Relaxed structures from a DFT study of interstitial H in amorphous In-Ga-Zn oxide (In:Ga:Zn = 2:2:1)

They can include metastable forms and reference structures, such as a clean host or a free molecule. Learned potentials proposed many of the starting structures, and made any amorphous part.

A periodic cell (Ga28HIn28O98Zn14, charge -1), relaxed in r2SCAN:
169
Lattice="12.9777 0 0 0 12.9777 0 0 0 12.9777" pbc="T T T"
O 5.087 5.621 0.124
O 7.702 7.708 0.101
Ga 9.188 10.711 0.132
Ga 6.152 11.177 0.182
O 5.971 0.001 0.422
Zn 4.7 3.533 0.359
In 3.277 6.617 0.504
In 12.813 10.335 0.482
Zn 1.771 2.278 0.599
In 10.904 5.182 0.633
O 9.44 3.75 0.682
Ga 9.475 7.797 0.764
O 1.901 9.997 0.917
O 3.282 1.101 0.993
O 4.719 10.261 1.055
O 9.098 0.804 1.184
O 7.672 10.923 1.203
O 12.689 12.285 1.316
O 9.896 9.485 1.38
In 6.455 6.668 1.466
Ga 0.447 7.008 1.548
O 12.491 8.566 1.69
O 12.459 5.509 1.97
O 9.838 6.455 1.964
O 4.624 7.492 2.092
In 7.313 0.119 2.162
O 1.652 3.341 2.24
O 4.635 3.594 2.311
O 2.095 6.659 2.29
In 9.561 2.509 2.381
O 7.167 4.958 2.384
Zn 3.844 0.283 2.575
O 11.651 2.726 2.555
Ga 4.775 9.267 2.629
Ga 2.036 10.369 2.746
Ga 0.034 3.985 2.784
Zn 8.167 9.743 2.918
O 7.527 2.127 2.986
O 7.52 7.655 3.02
Ga 6.306 3.519 3.059
Ga 12.617 12.258 3.178
O 5.588 0.046 3.345
Ga 3.127 3.331 3.339
In 11.386 9.398 3.383
O 0.333 10.527 3.363
O 2.806 11.867 3.477
In 8.712 5.857 3.557
O 3.201 9.227 3.648
O 10.987 11.572 3.641
O 6.112 9.75 3.719
O 8.129 11.803 3.75
In 3.253 6.772 3.954
O 0.168 0.701 4.173
O 3.419 1.695 4.163
O 9.382 3.926 4.154
O 9.533 9.154 4.237
O 9.877 1.216 4.413
O 12.927 4.042 4.61
O 2.918 4.634 4.613
Ga 9.653 12.352 4.639
In 11.738 2.154 4.661
Zn 6.529 11.393 4.808
O 6.109 3.367 4.92
O 5.035 6.689 5.038
In 6.728 7.983 5.019
O 12.268 8.208 4.984
Zn 1.817 1.05 5.075
In 5.285 1.17 5.132
In 8.266 2.472 5.25
In 3.407 11.035 5.357
O 8.082 6.38 5.463
O 2.311 7.277 5.726
O 7.245 0.821 5.895
Zn 5.37 4.931 5.899
Ga 0.906 8.397 5.924
O 5.143 12.099 5.941
Zn 9.202 9.887 5.992
O 7.251 9.74 6.107
Ga 12.327 4.602 6.267
O 1.505 10.082 6.289
O 2.268 12.599 6.336
Ga 2.364 4.083 6.375
O 9.658 11.723 6.376
O 10.919 5.777 6.537
Ga 11.395 7.56 6.518
O 1.793 2.328 6.635
O 11.653 2.924 6.602
O 4.15 9.564 6.682
Zn 3.962 7.485 6.806
In 8.814 5.151 6.917
O 11.965 12.906 7.012
O 8.816 3.148 7.179
O 3.921 4.564 7.194
O 0.904 4.997 7.177
O 10.071 8.601 7.193
O 4.877 1.584 7.266
In 0.579 11.714 7.286
O 5.836 7.63 7.437
O 0.005 7.773 7.467
O 6.534 4.827 7.632
In 6.602 0.363 7.829
In 6.015 9.743 7.803
In 3.016 0.89 7.911
Ga 10.322 12.596 7.976
In 12.529 1.785 8.061
In 2.781 9.81 8.288
In 5.204 3.345 8.487
O 8.55 0.03 8.594
Ga 6.498 6.403 8.583
O 8.4 6.426 8.57
In 1.141 6.475 8.683
O 2.883 7.641 8.663
Ga 9.167 8.16 8.682
O 1.095 0.51 8.838
O 6.322 11.561 8.904
O 3.398 11.948 8.926
O 10.759 1.213 9.002
O 0.949 10.537 9.015
In 8.96 2.276 9.142
O 7.801 9.287 9.147
O 6.786 2.045 9.295
O 3.228 2.619 9.404
O 10.505 11.279 9.411
O 4.565 9.61 9.463
O 12.929 2.961 9.809
In 8.324 11.314 9.945
O 10.163 3.904 9.997
O 10.074 7.505 10.098
Zn 1.522 2.059 10.191
O 4.906 4.631 10.152
Zn 4.128 7.861 10.222
Ga 4.823 11.385 10.189
O 1.895 5.228 10.305
Zn 9.409 5.649 10.292
O 6.045 7.131 10.287
O 12.791 6.818 10.354
In 1.72 11.959 10.352
Ga 3.258 4.035 10.657
O 5.028 0.17 10.825
Ga 11.501 3.046 10.964
Ga 11.44 11.258 10.972
Ga 11.516 7.892 11.131
In 7.218 8.644 11.238
O 2.323 0.777 11.369
In 6.707 1.147 11.412
O 8.685 2.091 11.405
Zn 6.073 5.444 11.425
O 7.963 5.148 11.49
Ga 0.537 5.554 11.512
O 8.909 9.834 11.523
O 6.061 10.399 11.519
O 12.026 9.584 11.634
O 3.319 11.192 11.587
O 0.024 12.084 11.632
O 8.158 12.557 11.621
O 11.273 1.517 12.085
O 12.21 4.388 12.121
O 3.633 8.152 12.089
H 1.748 0.786 12.165
Ga 9.596 0.638 12.376
O 2.974 3.623 12.434
Ga 8.126 3.578 12.398
Zn 4.052 0.296 12.47
O 10.515 11.86 12.519
O 6.398 2.906 12.627
O 10.778 7.046 12.604
Ga 3.386 9.831 12.771
O 1.213 6.596 12.863
Ga 12.786 0.705 12.967

A periodic cell (Ga28HIn28O98Zn14, charge -1), relaxed in HSE06:
169
Lattice="12.9777 0 0 0 12.9777 0 0 0 12.9777" pbc="T T T"
O 5.073 5.643 0.125
O 7.693 7.704 0.099
Ga 9.188 10.7 0.126
Ga 6.157 11.196 0.174
O 5.978 0.013 0.428
Zn 4.708 3.559 0.357
In 3.291 6.665 0.521
In 12.822 10.305 0.502
Zn 1.781 2.26 0.615
In 10.906 5.189 0.635
O 9.449 3.757 0.677
Ga 9.463 7.785 0.769
O 1.904 10.008 0.927
O 3.247 1.034 0.998
O 4.72 10.28 1.051
O 9.092 0.82 1.178
O 7.677 10.938 1.188
O 12.669 12.251 1.3
O 9.883 9.474 1.368
In 6.458 6.67 1.465
Ga 0.46 6.996 1.566
O 12.5 8.556 1.716
O 12.468 5.496 1.963
O 9.83 6.441 1.961
O 4.646 7.51 2.081
In 7.32 0.132 2.153
O 1.651 3.333 2.256
O 4.643 3.571 2.308
O 2.115 6.688 2.301
In 9.561 2.515 2.373
O 7.149 4.963 2.38
Zn 3.86 0.273 2.588
O 11.642 2.722 2.569
Ga 4.785 9.281 2.619
Ga 0.03 3.974 2.79
Ga 2.048 10.367 2.759
Zn 8.191 9.76 2.909
O 7.536 2.129 2.976
O 7.531 7.64 3.016
Ga 6.313 3.512 3.057
Ga 12.618 12.255 3.163
Ga 3.137 3.334 3.339
O 5.613 0.058 3.352
In 11.411 9.4 3.414
O 0.343 10.531 3.359
In 8.701 5.839 3.544
O 2.826 11.85 3.5
O 3.219 9.223 3.637
O 6.137 9.748 3.692
O 11.001 11.567 3.651
O 8.139 11.818 3.737
In 3.26 6.785 3.967
O 9.362 3.917 4.131
O 0.166 0.693 4.167
O 3.44 1.697 4.156
O 9.552 9.165 4.226
O 9.886 1.215 4.433
O 12.902 4.042 4.609
O 2.926 4.646 4.601
Ga 9.66 12.35 4.635
In 11.743 2.145 4.658
Zn 6.514 11.406 4.761
O 6.122 3.372 4.913
O 5.044 6.709 5.035
In 6.741 7.979 4.988
O 12.273 8.212 5.011
Zn 1.827 1.051 5.061
In 5.293 1.177 5.136
In 8.276 2.476 5.252
O 8.08 6.364 5.449
In 3.405 11.05 5.382
O 2.316 7.296 5.723
O 7.239 0.852 5.91
Zn 5.4 4.947 5.901
Ga 0.907 8.399 5.949
O 5.146 12.106 5.919
Zn 9.191 9.866 5.991
O 7.24 9.698 6.106
Ga 12.347 4.581 6.285
O 1.501 10.084 6.303
O 2.26 12.601 6.337
Ga 2.392 4.093 6.369
O 9.652 11.706 6.362
Ga 11.401 7.543 6.536
O 1.861 2.337 6.596
O 11.707 2.89 6.603
O 10.935 5.76 6.551
O 4.141 9.586 6.701
Zn 3.954 7.503 6.817
In 8.815 5.172 6.922
O 11.953 12.861 7.056
O 8.834 3.176 7.168
O 3.948 4.567 7.181
O 0.926 5.002 7.176
O 10.067 8.578 7.196
O 4.881 1.577 7.275
In 0.59 11.714 7.29
O 5.806 7.628 7.476
O 0.009 7.755 7.48
O 6.544 4.833 7.649
In 6.596 0.357 7.828
In 6.014 9.731 7.803
In 3.009 0.908 7.893
Ga 10.291 12.555 7.977
In 12.466 1.739 8.099
In 2.782 9.819 8.302
In 5.208 3.347 8.477
Ga 6.497 6.408 8.598
O 8.398 6.437 8.572
O 8.523 12.965 8.583
In 1.144 6.47 8.697
O 2.862 7.655 8.678
Ga 9.17 8.168 8.697
O 1.094 0.526 8.813
O 6.302 11.552 8.887
O 3.387 11.969 8.924
O 10.695 1.187 8.988
O 0.963 10.553 9.014
In 8.944 2.285 9.13
O 7.798 9.285 9.156
O 6.793 2.044 9.279
O 3.228 2.63 9.389
O 10.484 11.262 9.427
O 4.554 9.624 9.463
O 12.892 2.925 9.812
O 10.148 3.893 10.003
In 8.305 11.313 9.951
O 4.913 4.623 10.145
O 10.106 7.495 10.081
Zn 1.521 2.072 10.162
Zn 4.125 7.881 10.229
Ga 4.814 11.4 10.175
O 1.883 5.204 10.306
Zn 9.403 5.648 10.29
O 6.043 7.138 10.302
In 1.715 11.978 10.341
O 12.822 6.84 10.382
Ga 3.269 4.032 10.653
O 5.039 0.169 10.833
Ga 11.487 3.053 10.981
Ga 11.429 11.254 10.98
Ga 11.521 7.89 11.142
In 7.197 8.655 11.249
O 2.308 0.785 11.351
In 6.702 1.159 11.411
O 8.673 2.092 11.399
Zn 6.072 5.442 11.427
O 7.964 5.15 11.495
Ga 0.549 5.559 11.526
O 8.883 9.835 11.52
O 6.047 10.4 11.524
O 3.305 11.206 11.579
O 0.009 12.096 11.597
O 8.139 12.571 11.604
O 12.016 9.586 11.663
H 1.74 0.786 12.141
O 11.254 1.517 12.081
O 12.2 4.408 12.114
O 3.611 8.178 12.096
Ga 9.578 0.64 12.369
O 2.994 3.585 12.415
Ga 8.134 3.579 12.393
Zn 4.032 0.282 12.461
O 10.489 11.865 12.505
O 6.401 2.92 12.609
O 10.767 7.044 12.606
Ga 3.384 9.86 12.772
Ga 12.769 0.682 12.945
O 1.234 6.574 12.889

A periodic cell (Ga28HIn28O98Zn14, charge -1), relaxed in r2SCAN:
169
Lattice="12.9777 0 0 0 12.9777 0 0 0 12.9777" pbc="T T T"
Ga 9.286 10.717 0.012
O 5.25 5.677 0.113
O 7.789 7.776 0.065
Ga 6.196 11.042 0.291
Zn 4.896 3.642 0.419
In 3.314 6.488 0.447
In 12.7 9.727 0.423
O 5.987 12.835 0.524
Zn 2.022 2.419 0.635
Ga 9.584 7.848 0.632
In 10.907 5.168 0.689
O 9.587 3.596 0.765
O 12.854 11.74 0.759
O 1.86 9.725 0.904
O 9.02 0.668 1.02
O 10.325 9.512 1.028
O 3.298 1.032 1.093
O 4.696 10.183 1.104
O 7.81 10.712 1.137
In 6.47 6.833 1.457
O 11.986 0.948 1.641
Ga 0.564 6.779 1.658
O 9.796 6.547 1.921
O 12.479 5.346 2.005
O 12.652 8.338 1.983
In 10.152 2.019 2.14
O 4.583 7.474 2.089
In 7.276 0.296 2.167
O 2.201 6.197 2.259
O 1.633 3.204 2.393
O 4.782 3.495 2.355
Ga 12.272 12.27 2.434
O 7.17 5.209 2.563
Zn 3.829 0.205 2.684
Ga 4.512 9.234 2.711
Ga 1.875 10.291 2.708
Zn 8.277 9.83 2.888
O 7.813 2.265 2.992
O 7.368 8.015 3.036
Ga 6.489 3.605 3.087
Ga 0.121 4.015 3.115
Ga 3.222 3.272 3.349
O 0.227 10.8 3.279
O 10.799 11.555 3.265
O 5.623 0.153 3.413
O 11.457 3.162 3.358
O 2.992 11.593 3.408
O 2.829 8.927 3.533
In 11.534 9.441 3.486
In 8.683 6.304 3.602
O 8.047 11.755 3.662
In 3.211 6.703 3.955
O 9.62 9.107 4.137
O 5.47 9.827 4.115
O 3.367 1.62 4.209
H 10.193 4.066 4.229
O 9.999 1.13 4.345
O 9.299 4.361 4.543
Ga 9.628 12.284 4.497
O 3.237 4.538 4.686
In 12.106 1.55 4.793
O 0.51 4.607 4.788
Zn 6.492 11.456 4.811
O 6.179 3.358 4.922
Zn 1.687 1.131 5.134
O 4.983 6.69 5.069
In 6.52 8.121 5.102
O 12.33 8.271 5.074
In 5.278 1.278 5.173
In 8.39 2.404 5.172
In 3.504 11.041 5.375
O 8.088 6.691 5.518
O 7.274 0.819 5.831
Zn 5.197 4.857 5.831
O 2.315 7.155 5.792
Zn 9.214 9.795 5.943
Ga 0.994 8.376 5.969
O 7.271 9.863 6.098
O 5.191 12.181 6.065
Ga 12.383 4.605 6.246
O 1.564 10.087 6.25
O 9.811 11.637 6.2
O 2.308 12.647 6.316
O 11.758 2.895 6.422
Ga 2.283 4.142 6.356
O 10.974 5.795 6.545
Ga 11.485 7.56 6.602
O 1.801 2.359 6.72
In 8.847 5.175 6.726
O 4.148 9.577 6.737
Zn 3.963 7.438 6.837
O 12.043 12.953 6.906
O 8.803 3.169 7.1
O 10.122 8.606 7.206
In 0.633 11.722 7.235
O 4.848 1.646 7.303
O 3.834 4.574 7.291
O 0.865 4.899 7.373
O 5.857 7.707 7.407
O 0.094 7.782 7.531
O 6.491 4.853 7.554
In 6.563 0.322 7.741
In 6.007 9.812 7.819
Ga 10.352 12.584 7.824
In 2.984 0.966 7.986
In 12.577 1.88 8.045
In 2.785 9.785 8.319
O 8.551 12.953 8.402
In 5.235 3.391 8.472
Ga 6.542 6.429 8.481
O 8.429 6.381 8.483
Ga 9.148 8.13 8.64
In 1.218 6.415 8.722
O 2.935 7.62 8.687
O 10.745 1.203 8.826
O 1.106 0.546 8.901
In 8.965 2.268 9.027
O 0.967 10.54 8.965
O 6.29 11.605 8.978
O 3.389 11.993 9.009
O 7.781 9.276 9.084
O 6.783 2.002 9.237
O 10.479 11.215 9.214
O 4.556 9.636 9.509
O 3.106 2.44 9.735
O 12.913 3.006 9.782
In 8.352 11.332 9.823
O 10.151 3.885 9.904
O 9.972 7.471 10.119
O 4.964 4.474 10.244
Zn 9.353 5.581 10.226
O 6.101 7.09 10.23
Zn 4.177 7.846 10.234
O 12.785 6.716 10.302
Ga 4.804 11.404 10.267
In 1.698 11.96 10.343
O 1.974 5.245 10.422
Zn 1.356 1.935 10.478
Ga 3.272 3.978 10.755
Ga 11.433 11.18 10.768
Ga 11.487 3.082 10.922
O 4.902 0.195 10.973
Ga 11.508 7.796 11.006
O 12.833 12.278 11.135
In 7.224 8.673 11.189
In 6.649 1.198 11.311
O 8.648 2.12 11.311
Zn 6.178 5.425 11.386
O 12.063 9.508 11.421
O 8.915 9.876 11.399
Ga 0.535 5.536 11.546
O 8.056 12.591 11.459
O 8.06 5.118 11.616
O 5.989 10.352 11.591
O 3.227 11.237 11.68
O 11.18 1.544 11.969
O 12.185 4.387 12.126
O 3.662 8.101 12.083
Ga 9.519 0.628 12.173
O 1.083 1.409 12.288
O 10.488 11.918 12.263
Ga 8.229 3.514 12.485
O 3.118 3.863 12.617
O 10.925 7.028 12.597
Zn 4.084 0.173 12.671
Ga 12.543 0.41 12.737
O 6.506 2.823 12.739
Ga 3.359 9.772 12.794
O 1.187 6.634 12.88

A periodic cell (Ga28HIn28O98Zn14, charge -1), relaxed in HSE06:
169
Lattice="12.9777 0 0 0 12.9777 0 0 0 12.9777" pbc="T T T"
Ga 9.296 10.665 0.041
O 5.206 5.676 0.091
O 7.803 7.739 0.056
Ga 6.222 11.067 0.258
Zn 4.876 3.644 0.412
In 3.34 6.594 0.464
In 12.721 9.718 0.452
O 6.014 12.847 0.536
Zn 2.029 2.376 0.637
In 10.94 5.142 0.684
Ga 9.589 7.803 0.664
O 12.838 11.725 0.748
O 9.613 3.581 0.752
O 1.882 9.728 0.929
O 9.018 0.678 1.027
O 10.341 9.465 1.028
O 3.246 0.946 1.101
O 4.693 10.246 1.068
O 7.799 10.67 1.129
In 6.499 6.764 1.428
O 12.004 0.928 1.65
Ga 0.575 6.772 1.657
O 9.836 6.486 1.926
O 12.517 5.322 1.985
O 4.651 7.51 2.029
O 12.648 8.319 1.984
In 10.178 1.998 2.122
In 7.281 0.306 2.182
O 4.763 3.463 2.347
O 2.238 6.297 2.265
O 1.642 3.214 2.393
Ga 12.306 12.252 2.433
O 7.177 5.1 2.477
Zn 3.827 0.234 2.72
Ga 4.633 9.264 2.654
Ga 1.934 10.295 2.729
Zn 8.08 9.806 2.942
O 7.809 2.241 3.016
O 7.46 7.827 3.006
Ga 6.464 3.542 3.077
Ga 0.122 3.998 3.116
O 0.25 10.753 3.241
O 11.451 3.154 3.338
O 10.855 11.569 3.3
O 5.624 0.21 3.423
Ga 3.215 3.301 3.363
O 3.003 9 3.543
In 11.49 9.444 3.47
O 2.981 11.629 3.47
In 8.681 6.133 3.558
O 8.051 11.832 3.659
O 5.901 9.802 3.811
In 3.235 6.767 3.959
O 9.568 9.218 4.129
O 3.36 1.657 4.237
H 10.216 3.992 4.207
O 10.004 1.133 4.362
O 9.335 4.293 4.546
Ga 9.641 12.28 4.489
O 3.231 4.593 4.673
In 12.083 1.573 4.806
O 0.491 4.586 4.787
Zn 6.456 11.504 4.769
O 6.16 3.367 4.914
O 5.008 6.743 5.05
In 6.623 8.077 5.055
O 12.297 8.31 5.084
Zn 1.668 1.182 5.155
In 5.261 1.3 5.197
In 8.389 2.383 5.182
O 8.114 6.605 5.476
In 3.396 11.144 5.453
Zn 5.216 4.893 5.816
O 2.311 7.243 5.757
O 7.236 0.851 5.872
Ga 0.957 8.413 5.986
Zn 9.199 9.822 5.956
O 5.147 12.193 6.013
O 7.246 9.82 6.102
O 9.779 11.66 6.206
Ga 12.406 4.604 6.266
O 1.524 10.125 6.28
Ga 2.312 4.165 6.358
O 2.245 12.696 6.367
O 11.774 2.9 6.455
O 10.987 5.789 6.55
Ga 11.464 7.562 6.599
O 1.836 2.399 6.723
In 8.873 5.17 6.747
O 4.138 9.631 6.708
Zn 3.958 7.505 6.811
O 12.006 12.933 6.954
O 8.797 3.173 7.106
O 10.096 8.595 7.201
O 4.843 1.635 7.336
O 3.873 4.572 7.268
In 0.605 11.747 7.301
O 0.902 4.957 7.352
O 5.835 7.711 7.419
O 0.072 7.784 7.528
O 6.506 4.871 7.558
In 6.561 0.336 7.769
In 6.004 9.805 7.806
Ga 10.309 12.563 7.846
In 2.954 1.015 8.015
In 12.508 1.844 8.075
In 2.786 9.806 8.319
In 5.269 3.403 8.442
O 8.52 12.914 8.422
Ga 6.545 6.446 8.48
O 8.428 6.394 8.484
In 1.212 6.441 8.734
O 2.915 7.651 8.675
Ga 9.149 8.14 8.656
O 10.683 1.193 8.835
O 1.069 0.541 8.903
O 6.264 11.6 8.948
In 8.95 2.29 9.044
O 0.979 10.537 8.983
O 3.363 12.02 9.015
O 7.772 9.271 9.102
O 6.795 2.014 9.24
O 10.455 11.204 9.245
O 4.543 9.657 9.488
O 3.058 2.416 9.732
O 12.865 2.988 9.774
In 8.325 11.322 9.846
O 10.13 3.885 9.931
O 10.006 7.464 10.1
O 4.957 4.439 10.219
Zn 9.339 5.592 10.248
O 6.094 7.092 10.235
Zn 4.177 7.872 10.219
Ga 4.793 11.425 10.244
O 12.818 6.735 10.33
In 1.679 11.966 10.35
O 1.978 5.229 10.406
Zn 1.312 1.941 10.487
Ga 3.268 3.949 10.735
Ga 11.409 11.159 10.798
Ga 11.467 3.077 10.94
O 4.924 0.192 10.986
Ga 11.514 7.787 11.028
O 12.813 12.258 11.134
In 7.218 8.668 11.206
In 6.652 1.212 11.317
O 8.642 2.114 11.325
Zn 6.154 5.404 11.369
O 8.896 9.87 11.411
Ga 0.562 5.529 11.549
O 12.057 9.495 11.46
O 8.037 12.599 11.454
O 8.036 5.101 11.617
O 5.994 10.354 11.57
O 3.208 11.259 11.664
O 11.166 1.526 11.973
O 12.203 4.382 12.116
O 3.642 8.151 12.063
Ga 9.503 0.611 12.183
O 1.06 1.388 12.285
O 10.458 11.897 12.281
Ga 8.23 3.508 12.496
O 3.122 3.751 12.571
O 10.905 6.988 12.588
Zn 4.097 0.147 12.685
Ga 12.533 0.396 12.735
O 6.501 2.831 12.731
Ga 3.354 9.814 12.788
O 1.223 6.606 12.891

A periodic cell (Ga28In28O98Zn14), relaxed in r2SCAN:
168
Lattice="12.9777 0 0 0 12.9777 0 0 0 12.9777" pbc="T T T"
O 5.222 5.671 0.105
O 7.779 7.734 0.094
Ga 9.28 10.683 0.09
Ga 6.192 11.039 0.309
Zn 4.871 3.642 0.395
In 12.726 9.631 0.434
In 3.306 6.515 0.465
O 5.928 12.806 0.619
Zn 2.008 2.383 0.664
In 10.879 5.17 0.739
Ga 9.558 7.819 0.706
O 12.802 11.658 0.685
O 9.598 3.558 0.755
O 1.862 9.688 0.931
O 8.995 0.649 1.064
O 3.244 0.981 1.13
O 10.309 9.481 1.108
O 4.689 10.164 1.11
O 7.788 10.698 1.183
In 6.455 6.819 1.481
O 11.953 0.876 1.618
Ga 0.556 6.732 1.693
O 9.744 6.502 1.974
O 12.644 8.288 2.02
O 12.457 5.308 2.058
O 4.569 7.471 2.101
In 7.237 0.291 2.216
In 10.133 1.998 2.157
O 4.729 3.465 2.326
O 2.2 6.164 2.278
O 1.633 3.158 2.428
Ga 12.226 12.193 2.354
O 7.101 5.177 2.559
Zn 3.829 0.192 2.706
Ga 4.53 9.233 2.723
Ga 1.877 10.287 2.728
Zn 8.244 9.801 2.919
O 7.736 2.256 2.974
Ga 6.421 3.576 3.071
Ga 0.149 3.988 3.135
O 7.361 7.994 3.054
O 0.203 10.785 3.223
O 11.602 2.967 3.342
O 10.787 11.572 3.274
Ga 3.217 3.28 3.373
O 2.963 11.605 3.438
O 5.591 0.119 3.493
O 2.845 8.934 3.545
In 11.51 9.432 3.48
In 8.634 6.152 3.671
O 8.042 11.758 3.705
In 3.214 6.731 3.958
O 3.327 1.629 4.245
O 9.611 9.217 4.191
O 5.459 9.845 4.151
O 9.829 1.136 4.349
Ga 9.624 12.266 4.504
O 9.109 4.371 4.71
O 3.227 4.56 4.699
O 0.522 4.545 4.827
O 6.057 3.327 4.908
Zn 6.526 11.462 4.872
In 11.608 1.865 5.083
O 4.981 6.721 5.08
In 6.549 8.14 5.128
O 12.322 8.347 5.107
In 5.248 1.248 5.229
In 8.24 2.528 5.197
Zn 1.813 1.118 5.308
In 3.591 11.02 5.355
O 8.162 6.852 5.567
O 12.952 0.422 5.703
Zn 5.169 4.882 5.814
O 2.294 7.182 5.789
O 7.276 0.858 5.902
Ga 1.01 8.449 5.957
Zn 9.217 9.791 5.993
O 7.294 9.92 6.149
O 1.57 10.176 6.146
Ga 12.391 4.834 6.247
O 10.02 11.668 6.231
O 5.27 12.149 6.167
Ga 2.278 4.212 6.373
O 2.568 12.656 6.399
O 11.7 3.179 6.618
O 10.98 5.956 6.571
In 8.871 5.193 6.679
Ga 11.493 7.709 6.667
O 1.772 2.438 6.812
Zn 3.956 7.453 6.84
O 4.129 9.574 6.755
In 0.722 11.895 7.074
O 8.761 3.178 7.18
O 4.83 1.683 7.332
O 3.83 4.611 7.311
O 10.149 8.735 7.331
O 0.867 4.975 7.402
O 5.856 7.75 7.409
O 6.487 4.908 7.496
O 0.135 7.872 7.551
In 6.539 0.346 7.79
In 5.986 9.848 7.84
Ga 10.16 12.471 7.901
In 12.818 2.12 8.002
In 3.029 0.968 8.104
O 10.945 1.093 8.24
In 2.748 9.819 8.299
In 5.304 3.443 8.434
O 8.441 6.38 8.476
Ga 6.56 6.466 8.453
O 8.528 0.052 8.587
O 1.008 0.481 8.727
O 2.927 7.661 8.695
Ga 9.133 8.133 8.691
In 1.21 6.483 8.762
O 0.902 10.619 8.808
In 9.055 2.222 8.984
O 6.274 11.626 9.025
O 7.746 9.262 9.144
O 3.352 12.021 9.087
O 6.774 2.029 9.236
O 10.362 11.185 9.287
O 4.52 9.665 9.509
O 2.988 2.365 9.793
O 12.909 2.963 9.877
O 10.19 3.815 9.895
In 8.239 11.294 9.97
Zn 9.326 5.515 10.173
O 6.081 7.061 10.223
O 9.927 7.43 10.172
Zn 4.177 7.87 10.232
O 4.939 4.394 10.256
O 12.757 6.706 10.331
Ga 4.761 11.397 10.321
In 1.616 11.918 10.31
O 1.96 5.24 10.43
Zn 1.31 1.872 10.592
Ga 3.234 3.942 10.747
Ga 11.372 11.138 10.814
O 4.892 0.187 11.021
Ga 11.48 3.085 11.011
Ga 11.464 7.764 11.047
O 12.758 12.291 11.069
In 7.211 8.617 11.232
In 6.625 1.243 11.265
O 8.654 2.096 11.29
Zn 6.151 5.393 11.376
O 12.043 9.48 11.432
O 8.897 9.843 11.476
O 8.047 5.077 11.578
Ga 0.53 5.53 11.567
O 6 10.343 11.602
O 7.968 12.591 11.558
O 3.169 11.203 11.667
O 11.141 1.494 11.943
O 3.652 8.101 12.081
Ga 9.46 0.608 12.221
O 12.175 4.391 12.178
O 10.437 11.902 12.291
O 1.035 1.34 12.357
Ga 8.226 3.492 12.477
O 3.084 3.787 12.602
Zn 4.087 0.187 12.712
Ga 12.484 0.353 12.731
O 6.497 2.821 12.729
O 10.926 7.035 12.668
Ga 3.344 9.767 12.805
O 1.17 6.627 12.908
